Relaxed structures: F-43m CdSe(100) on P63/mmc MoTe2(0001)

6 cells of CdSe(100) on 10 of MoTe2(0001), with [010] along [1-100]; the film is strained by +0.5% and −3.3% in the plane and +2.1% along its normal. The learned potential PET-MAD placed the film on the substrate, for up to three pairs of terminations. DFT then relaxed up to 6 Å on each side of the interface, with the rest of the substrate held and the rest of the film rigid, and the same atoms of each slab alone.

The interface (48 Cd, 40 Mo, 48 Se and 80 Te atoms), relaxed in r2SCAN+rVV10:
216
Lattice="0 6.1415 0 -17.7291 0 0 0 0 64" pbc="T T F"
Te -15.961 1.024 6.845
Te -12.415 1.024 6.845
Te -8.87 1.024 6.845
Te -5.324 1.024 6.845
Te -1.778 1.024 6.845
Te -14.188 4.094 6.845
Te -10.642 4.094 6.845
Te -7.097 4.094 6.845
Te -3.551 4.094 6.845
Te -0.005 4.094 6.845
Mo -14.19 2.048 8.634
Mo -10.644 2.048 8.634
Mo -7.099 2.048 8.634
Mo -3.553 2.048 8.634
Mo -0.007 2.048 8.634
Mo -15.963 5.119 8.634
Mo -12.417 5.119 8.634
Mo -8.871 5.119 8.634
Mo -5.326 5.119 8.634
Mo -1.78 5.119 8.634
Te -15.962 1.024 10.428
Te -12.416 1.024 10.428
Te -8.87 1.024 10.428
Te -5.325 1.024 10.428
Te -1.779 1.024 10.428
Te -14.189 4.094 10.428
Te -10.643 4.094 10.428
Te -7.098 4.094 10.428
Te -3.552 4.094 10.428
Te -0.006 4.094 10.428
Te -14.183 2.047 13.906
Te -10.637 2.047 13.906
Te -7.092 2.047 13.906
Te -3.546 2.047 13.906
Te 0 2.047 13.906
Te -15.956 5.118 13.906
Te -12.41 5.118 13.906
Te -8.865 5.118 13.906
Te -5.319 5.118 13.906
Te -1.773 5.118 13.906
Mo -15.956 1.024 15.701
Mo -12.41 1.024 15.701
Mo -8.865 1.024 15.701
Mo -5.319 1.024 15.701
Mo -1.773 1.024 15.701
Mo -14.183 4.094 15.701
Mo -10.637 4.094 15.701
Mo -7.092 4.094 15.701
Mo -3.546 4.094 15.701
Mo 0 4.094 15.701
Te -14.183 2.047 17.497
Te -10.637 2.047 17.497
Te -7.092 2.047 17.497
Te -3.546 2.047 17.497
Te 0 2.047 17.497
Te -15.956 5.118 17.497
Te -12.41 5.118 17.497
Te -8.865 5.118 17.497
Te -5.319 5.118 17.497
Te -1.773 5.118 17.497
Te -15.956 1.024 21.026
Te -12.41 1.024 21.026
Te -8.865 1.024 21.026
Te -5.319 1.024 21.026
Te -1.773 1.024 21.026
Te -14.183 4.094 21.026
Te -10.637 4.094 21.026
Te -7.092 4.094 21.026
Te -3.546 4.094 21.026
Te 0 4.094 21.026
Mo -14.183 2.047 22.821
Mo -10.637 2.047 22.821
Mo -7.092 2.047 22.821
Mo -3.546 2.047 22.821
Mo 0 2.047 22.821
Mo -15.956 5.118 22.821
Mo -12.41 5.118 22.821
Mo -8.865 5.118 22.821
Mo -5.319 5.118 22.821
Mo -1.773 5.118 22.821
Te -15.956 1.024 24.617
Te -12.41 1.024 24.617
Te -8.865 1.024 24.617
Te -5.319 1.024 24.617
Te -1.773 1.024 24.617
Te -14.183 4.094 24.617
Te -10.637 4.094 24.617
Te -7.092 4.094 24.617
Te -3.546 4.094 24.617
Te 0 4.094 24.617
Te -10.637 2.046 28.099
Te -3.542 2.04 28.103
Te -14.178 2.05 28.084
Te -7.082 2.053 28.086
Te -0.002 2.051 28.103
Te -15.949 5.123 28.087
Te -12.412 5.113 28.086
Te -8.858 5.123 28.077
Te -5.309 5.117 28.092
Te -1.777 5.118 28.089
Mo -15.937 1.028 29.878
Mo -12.426 1.008 29.884
Mo -8.845 1.019 29.875
Mo -5.323 1.017 29.887
Mo -1.775 1.005 29.896
Mo -14.181 4.091 29.887
Mo -10.628 4.112 29.878
Mo -7.091 4.105 29.877
Mo -3.541 4.091 29.893
Mo 0.001 4.119 29.881
Te -10.64 2.041 31.631
Te -17.716 2.067 31.646
Te -14.176 2.046 31.687
Te -3.552 2.027 31.677
Te -7.09 2.069 31.672
Te -15.95 5.136 31.679
Te -12.406 5.101 31.684
Te -8.855 5.133 31.679
Te -5.317 5.111 31.686
Te -1.775 5.106 31.695
Cd -16.966 2.046 34.782
Cd -11.016 2.049 34.758
Cd -5.092 2.05 34.801
Se -6.804 0.296 35.127
Se -15.23 3.774 35.138
Se -12.745 0.32 35.156
Se -0.93 0.281 35.174
Se -9.304 3.795 35.168
Se -3.403 3.821 35.161
Cd -8.068 2.029 36.745
Cd -16.924 5.11 36.717
Cd -11.032 5.123 36.71
Cd -5.123 5.12 36.731
Cd -13.983 2.055 36.763
Cd -2.162 2.055 36.756
Se -15.475 0.512 38.303
Se -9.564 0.511 38.301
Se -3.655 0.519 38.303
Se -12.484 3.585 38.304
Se -6.581 3.571 38.299
Se -0.664 3.58 38.303
Cd -16.934 2.047 39.854
Cd -11.025 2.047 39.854
Cd -5.115 2.047 39.854
Cd -13.979 5.118 39.854
Cd -8.07 5.118 39.854
Cd -2.16 5.118 39.854
Se -12.502 0.512 41.414
Se -6.592 0.512 41.414
Se -0.683 0.512 41.414
Se -15.457 3.583 41.414
Se -9.547 3.583 41.414
Se -3.637 3.583 41.414
Cd -13.979 2.047 42.974
Cd -8.07 2.047 42.974
Cd -2.16 2.047 42.974
Cd -16.934 5.118 42.974
Cd -11.024 5.118 42.974
Cd -5.115 5.118 42.974
Se -15.457 0.512 44.535
Se -9.547 0.512 44.535
Se -3.637 0.512 44.535
Se -12.502 3.583 44.535
Se -6.592 3.583 44.535
Se -0.683 3.583 44.535
Cd -16.934 2.047 46.095
Cd -11.025 2.047 46.095
Cd -5.115 2.047 46.095
Cd -13.979 5.118 46.095
Cd -8.07 5.118 46.095
Cd -2.16 5.118 46.095
Se -12.502 0.512 47.655
Se -6.592 0.512 47.655
Se -0.683 0.512 47.655
Se -15.457 3.583 47.655
Se -9.547 3.583 47.655
Se -3.637 3.583 47.655
Cd -13.979 2.047 49.215
Cd -8.07 2.047 49.215
Cd -2.16 2.047 49.215
Cd -16.934 5.118 49.215
Cd -11.024 5.118 49.215
Cd -5.115 5.118 49.215
Se -15.457 0.512 50.776
Se -9.547 0.512 50.776
Se -3.637 0.512 50.776
Se -12.502 3.583 50.776
Se -6.592 3.583 50.776
Se -0.683 3.583 50.776
Cd -16.934 2.047 52.336
Cd -11.025 2.047 52.336
Cd -5.115 2.047 52.336
Cd -13.979 5.118 52.336
Cd -8.07 5.118 52.336
Cd -2.16 5.118 52.336
Se -12.52 0.512 53.885
Se -6.61 0.512 53.885
Se -0.7 0.512 53.885
Se -15.441 3.585 53.885
Se -9.531 3.585 53.885
Se -3.621 3.585 53.885
Cd -16.938 5.116 55.442
Cd -11.028 5.116 55.442
Cd -5.118 5.116 55.442
Cd -13.98 2.048 55.484
Cd -8.07 2.048 55.484
Cd -2.16 2.048 55.484
Se -15.693 0.722 57.05
Se -9.783 0.722 57.05
Se -3.873 0.722 57.05
Se -12.274 3.375 57.057
Se -6.364 3.375 57.057
Se -0.454 3.375 57.057
Cd -13.987 5.118 57.187
Cd -8.077 5.118 57.187
Cd -2.168 5.118 57.187

The strained slab of F-43m CdSe(100) alone (48 Cd and 48 Se atoms), relaxed in r2SCAN+rVV10:
96
Lattice="0 6.1415 0 -17.7291 0 0 0 0 35.84" pbc="T T F"
Cd -16.932 2.048 6.826
Cd -11.022 2.049 6.826
Cd -5.113 2.047 6.826
Se -12.735 0.306 6.961
Se -6.825 0.304 6.96
Se -0.915 0.304 6.961
Se -15.223 3.792 6.965
Se -9.314 3.793 6.965
Se -3.404 3.792 6.966
Cd -16.939 5.117 8.53
Cd -11.03 5.118 8.53
Cd -5.12 5.117 8.53
Cd -13.983 2.044 8.576
Cd -8.073 2.044 8.575
Cd -2.163 2.044 8.575
Se -15.477 0.509 10.133
Se -9.567 0.509 10.133
Se -3.657 0.509 10.132
Se -12.486 3.578 10.132
Se -6.577 3.578 10.131
Se -0.667 3.578 10.132
Cd -16.932 2.047 11.681
Cd -11.023 2.047 11.681
Cd -5.113 2.047 11.681
Cd -13.977 5.118 11.681
Cd -8.068 5.118 11.681
Cd -2.158 5.118 11.681
Se -12.5 0.512 13.241
Se -6.59 0.512 13.241
Se -0.681 0.512 13.241
Se -15.455 3.583 13.241
Se -9.545 3.583 13.241
Se -3.635 3.583 13.241
Cd -13.977 2.047 14.802
Cd -8.068 2.047 14.802
Cd -2.158 2.047 14.802
Cd -16.932 5.118 14.802
Cd -11.023 5.118 14.802
Cd -5.113 5.118 14.802
Se -15.455 0.512 16.362
Se -9.545 0.512 16.362
Se -3.635 0.512 16.362
Se -12.5 3.583 16.362
Se -6.59 3.583 16.362
Se -0.681 3.583 16.362
Cd -16.932 2.047 17.922
Cd -11.023 2.047 17.922
Cd -5.113 2.047 17.922
Cd -13.977 5.118 17.922
Cd -8.068 5.118 17.922
Cd -2.158 5.118 17.922
Se -12.5 0.512 19.482
Se -6.59 0.512 19.482
Se -0.681 0.512 19.482
Se -15.455 3.583 19.482
Se -9.545 3.583 19.482
Se -3.635 3.583 19.482
Cd -13.977 2.047 21.043
Cd -8.068 2.047 21.043
Cd -2.158 2.047 21.043
Cd -16.932 5.118 21.043
Cd -11.023 5.118 21.043
Cd -5.113 5.118 21.043
Se -15.455 0.512 22.603
Se -9.545 0.512 22.603
Se -3.635 0.512 22.603
Se -12.5 3.583 22.603
Se -6.59 3.583 22.603
Se -0.681 3.583 22.603
Cd -16.932 2.047 24.163
Cd -11.023 2.047 24.163
Cd -5.113 2.047 24.163
Cd -13.977 5.118 24.163
Cd -8.068 5.118 24.163
Cd -2.158 5.118 24.163
Se -12.518 0.512 25.712
Se -6.608 0.512 25.712
Se -0.698 0.512 25.712
Se -15.439 3.585 25.712
Se -9.529 3.585 25.712
Se -3.619 3.585 25.712
Cd -13.977 2.048 27.312
Cd -8.068 2.048 27.312
Cd -2.158 2.048 27.312
Cd -16.936 5.116 27.269
Cd -11.026 5.116 27.269
Cd -5.116 5.116 27.269
Se -15.691 0.722 28.878
Se -9.781 0.722 28.878
Se -3.871 0.722 28.878
Se -12.271 3.375 28.884
Se -6.362 3.375 28.884
Se -0.452 3.375 28.884
Cd -13.985 5.118 29.014
Cd -8.075 5.118 29.014
Cd -2.166 5.118 29.014

The interface (48 Cd, 40 Mo, 48 Se and 80 Te atoms), relaxed in r2SCAN+rVV10:
216
Lattice="0 6.1415 0 -17.7291 0 0 0 0 67.2" pbc="T T F"
Te -15.961 1.024 6.907
Te -12.415 1.024 6.907
Te -8.87 1.024 6.907
Te -5.324 1.024 6.907
Te -1.778 1.024 6.907
Te -14.188 4.094 6.907
Te -10.642 4.094 6.907
Te -7.097 4.094 6.907
Te -3.551 4.094 6.907
Te -0.005 4.094 6.907
Mo -14.19 2.048 8.696
Mo -10.644 2.048 8.696
Mo -7.099 2.048 8.696
Mo -3.553 2.048 8.696
Mo -0.007 2.048 8.696
Mo -15.963 5.119 8.696
Mo -12.417 5.119 8.696
Mo -8.871 5.119 8.696
Mo -5.326 5.119 8.696
Mo -1.78 5.119 8.696
Te -15.962 1.024 10.49
Te -12.416 1.024 10.49
Te -8.87 1.024 10.49
Te -5.325 1.024 10.49
Te -1.779 1.024 10.49
Te -14.189 4.094 10.49
Te -10.643 4.094 10.49
Te -7.098 4.094 10.49
Te -3.552 4.094 10.49
Te -0.006 4.094 10.49
Te -14.183 2.047 13.968
Te -10.637 2.047 13.968
Te -7.092 2.047 13.968
Te -3.546 2.047 13.968
Te 0 2.047 13.968
Te -15.956 5.118 13.968
Te -12.41 5.118 13.968
Te -8.865 5.118 13.968
Te -5.319 5.118 13.968
Te -1.773 5.118 13.968
Mo -15.956 1.024 15.763
Mo -12.41 1.024 15.763
Mo -8.865 1.024 15.763
Mo -5.319 1.024 15.763
Mo -1.773 1.024 15.763
Mo -14.183 4.094 15.763
Mo -10.637 4.094 15.763
Mo -7.092 4.094 15.763
Mo -3.546 4.094 15.763
Mo 0 4.094 15.763
Te -14.183 2.047 17.559
Te -10.637 2.047 17.559
Te -7.092 2.047 17.559
Te -3.546 2.047 17.559
Te 0 2.047 17.559
Te -15.956 5.118 17.559
Te -12.41 5.118 17.559
Te -8.865 5.118 17.559
Te -5.319 5.118 17.559
Te -1.773 5.118 17.559
Te -15.956 1.024 21.088
Te -12.41 1.024 21.088
Te -8.865 1.024 21.088
Te -5.319 1.024 21.088
Te -1.773 1.024 21.088
Te -14.183 4.094 21.088
Te -10.637 4.094 21.088
Te -7.092 4.094 21.088
Te -3.546 4.094 21.088
Te 0 4.094 21.088
Mo -14.183 2.047 22.883
Mo -10.637 2.047 22.883
Mo -7.092 2.047 22.883
Mo -3.546 2.047 22.883
Mo 0 2.047 22.883
Mo -15.956 5.118 22.883
Mo -12.41 5.118 22.883
Mo -8.865 5.118 22.883
Mo -5.319 5.118 22.883
Mo -1.773 5.118 22.883
Te -15.956 1.024 24.678
Te -12.41 1.024 24.678
Te -8.865 1.024 24.678
Te -5.319 1.024 24.678
Te -1.773 1.024 24.678
Te -14.183 4.094 24.678
Te -10.637 4.094 24.678
Te -7.092 4.094 24.678
Te -3.546 4.094 24.678
Te 0 4.094 24.678
Te -17.715 2.028 28.146
Te -7.078 2.027 28.143
Te -15.942 5.111 28.143
Te -12.392 5.114 28.146
Te -5.3 5.109 28.136
Te -1.757 5.111 28.148
Te -14.166 2.038 28.155
Te -10.622 2.031 28.154
Te -3.528 2.036 28.153
Te -8.852 5.106 28.151
Mo -15.947 1.013 29.944
Mo -12.391 1.01 29.95
Mo -8.847 1.014 29.949
Mo -5.307 1.007 29.937
Mo -1.753 1.013 29.95
Mo -17.712 4.072 29.93
Mo -14.166 4.098 29.934
Mo -10.63 4.078 29.94
Mo -7.064 4.075 29.925
Mo -3.534 4.093 29.935
Te -17.712 2.035 31.746
Te -10.621 2.037 31.744
Te -7.068 2.039 31.732
Te -3.538 2.048 31.72
Te -14.17 2.056 31.716
Te -15.95 5.099 31.723
Te -12.394 5.105 31.744
Te -8.84 5.086 31.708
Te -5.308 5.104 31.735
Te -1.748 5.095 31.723
Se -2.927 0.374 34.844
Se -14.562 0.426 34.864
Se -8.834 0.485 34.869
Cd -15.786 1.575 36.711
Cd -4.001 1.632 36.72
Cd -7.67 5.421 36.718
Cd -1.752 5.37 36.729
Cd -9.944 1.663 36.766
Cd -13.528 5.328 36.767
Se -17.642 0.426 38.208
Se -5.828 0.435 38.227
Se -14.712 3.477 38.211
Se -8.765 3.528 38.209
Se -2.871 3.491 38.212
Se -11.735 0.428 38.262
Cd -13.21 1.984 39.799
Cd -7.296 1.982 39.789
Cd -1.376 1.971 39.788
Cd -16.181 5.026 39.789
Cd -10.259 5.018 39.801
Cd -4.363 5.024 39.787
Se -14.691 0.43 41.342
Se -8.781 0.43 41.342
Se -2.871 0.43 41.342
Se -17.646 3.501 41.342
Se -11.736 3.501 41.342
Se -5.826 3.501 41.342
Cd -16.168 1.966 42.903
Cd -10.258 1.966 42.903
Cd -4.349 1.966 42.903
Cd -13.213 5.037 42.903
Cd -7.304 5.037 42.903
Cd -1.394 5.037 42.903
Se -17.646 0.43 44.463
Se -11.736 0.43 44.463
Se -5.826 0.43 44.463
Se -14.691 3.501 44.463
Se -8.781 3.501 44.463
Se -2.871 3.501 44.463
Cd -13.213 1.966 46.023
Cd -7.304 1.966 46.023
Cd -1.394 1.966 46.023
Cd -16.168 5.037 46.023
Cd -10.258 5.037 46.023
Cd -4.349 5.037 46.023
Se -14.691 0.43 47.584
Se -8.781 0.43 47.584
Se -2.871 0.43 47.584
Se -17.646 3.501 47.584
Se -11.736 3.501 47.584
Se -5.826 3.501 47.584
Cd -16.168 1.966 49.144
Cd -10.258 1.966 49.144
Cd -4.349 1.966 49.144
Cd -13.213 5.037 49.144
Cd -7.304 5.037 49.144
Cd -1.394 5.037 49.144
Se -17.646 0.43 50.704
Se -11.736 0.43 50.704
Se -5.826 0.43 50.704
Se -14.691 3.501 50.704
Se -8.781 3.501 50.704
Se -2.871 3.501 50.704
Cd -13.213 1.966 52.264
Cd -7.304 1.966 52.264
Cd -1.394 1.966 52.264
Cd -16.168 5.037 52.264
Cd -10.258 5.037 52.264
Cd -4.349 5.037 52.264
Se -14.691 0.43 53.825
Se -8.781 0.43 53.825
Se -2.871 0.43 53.825
Se -17.646 3.501 53.825
Se -11.736 3.501 53.825
Se -5.826 3.501 53.825
Cd -16.158 1.944 55.379
Cd -10.248 1.944 55.379
Cd -4.338 1.944 55.379
Cd -13.219 5.058 55.377
Cd -7.309 5.058 55.377
Cd -1.399 5.058 55.377
Se -14.692 3.505 56.932
Se -8.782 3.505 56.932
Se -2.872 3.505 56.932
Se -17.645 0.432 56.97
Se -11.735 0.432 56.97
Se -5.826 0.432 56.97
Cd -12.862 2.324 58.439
Cd -6.952 2.324 58.439
Cd -1.042 2.324 58.439
Cd -16.516 4.685 58.441
Cd -10.607 4.685 58.441
Cd -4.697 4.685 58.441
Se -17.642 3.502 60.329
Se -11.733 3.502 60.329
Se -5.823 3.502 60.329

The strained slab of F-43m CdSe(100) alone (48 Cd and 48 Se atoms), relaxed in r2SCAN+rVV10:
96
Lattice="0 6.1415 0 -17.7291 0 0 0 0 40.32" pbc="T T F"
Se -14.744 0.389 7.415
Se -8.816 0.399 7.415
Se -2.88 0.411 7.414
Cd -15.815 1.623 9.302
Cd -9.9 1.622 9.302
Cd -3.987 1.617 9.299
Cd -13.554 5.404 9.296
Cd -7.644 5.399 9.3
Cd -1.726 5.396 9.3
Se -17.639 0.433 10.817
Se -11.733 0.433 10.809
Se -5.819 0.433 10.808
Se -14.681 3.504 10.772
Se -8.773 3.504 10.775
Se -2.864 3.505 10.772
Cd -13.205 1.986 12.365
Cd -7.293 1.984 12.365
Cd -1.386 1.987 12.365
Cd -16.172 5.012 12.365
Cd -10.266 5.015 12.364
Cd -4.354 5.014 12.364
Se -14.688 0.429 13.919
Se -8.779 0.429 13.919
Se -2.869 0.429 13.919
Se -17.643 3.5 13.919
Se -11.734 3.5 13.919
Se -5.824 3.5 13.919
Cd -16.166 1.965 15.48
Cd -10.256 1.965 15.48
Cd -4.346 1.965 15.48
Cd -13.211 5.035 15.48
Cd -7.301 5.035 15.48
Cd -1.391 5.035 15.48
Se -17.643 0.429 17.04
Se -11.734 0.429 17.04
Se -5.824 0.429 17.04
Se -14.688 3.5 17.04
Se -8.779 3.5 17.04
Se -2.869 3.5 17.04
Cd -13.211 1.965 18.6
Cd -7.301 1.965 18.6
Cd -1.391 1.965 18.6
Cd -16.166 5.035 18.6
Cd -10.256 5.035 18.6
Cd -4.346 5.035 18.6
Se -14.688 0.429 20.16
Se -8.779 0.429 20.16
Se -2.869 0.429 20.16
Se -17.643 3.5 20.16
Se -11.734 3.5 20.16
Se -5.824 3.5 20.16
Cd -16.166 1.965 21.721
Cd -10.256 1.965 21.721
Cd -4.346 1.965 21.721
Cd -13.211 5.035 21.721
Cd -7.301 5.035 21.721
Cd -1.391 5.035 21.721
Se -17.643 0.429 23.281
Se -11.734 0.429 23.281
Se -5.824 0.429 23.281
Se -14.688 3.5 23.281
Se -8.779 3.5 23.281
Se -2.869 3.5 23.281
Cd -13.211 1.965 24.841
Cd -7.301 1.965 24.841
Cd -1.391 1.965 24.841
Cd -16.166 5.035 24.841
Cd -10.256 5.035 24.841
Cd -4.346 5.035 24.841
Se -14.688 0.429 26.401
Se -8.779 0.429 26.401
Se -2.869 0.429 26.401
Se -17.643 3.5 26.401
Se -11.734 3.5 26.401
Se -5.824 3.5 26.401
Cd -16.155 1.943 27.956
Cd -10.245 1.943 27.956
Cd -4.336 1.943 27.956
Cd -13.216 5.057 27.954
Cd -7.306 5.057 27.954
Cd -1.397 5.057 27.954
Se -17.643 0.43 29.547
Se -11.733 0.43 29.547
Se -5.823 0.43 29.547
Se -14.689 3.504 29.509
Se -8.779 3.504 29.509
Se -2.87 3.504 29.509
Cd -12.859 2.323 31.016
Cd -6.95 2.323 31.016
Cd -1.04 2.323 31.016
Cd -16.514 4.684 31.018
Cd -10.604 4.684 31.018
Cd -4.695 4.684 31.018
Se -17.64 3.5 32.906
Se -11.73 3.5 32.906
Se -5.82 3.5 32.906
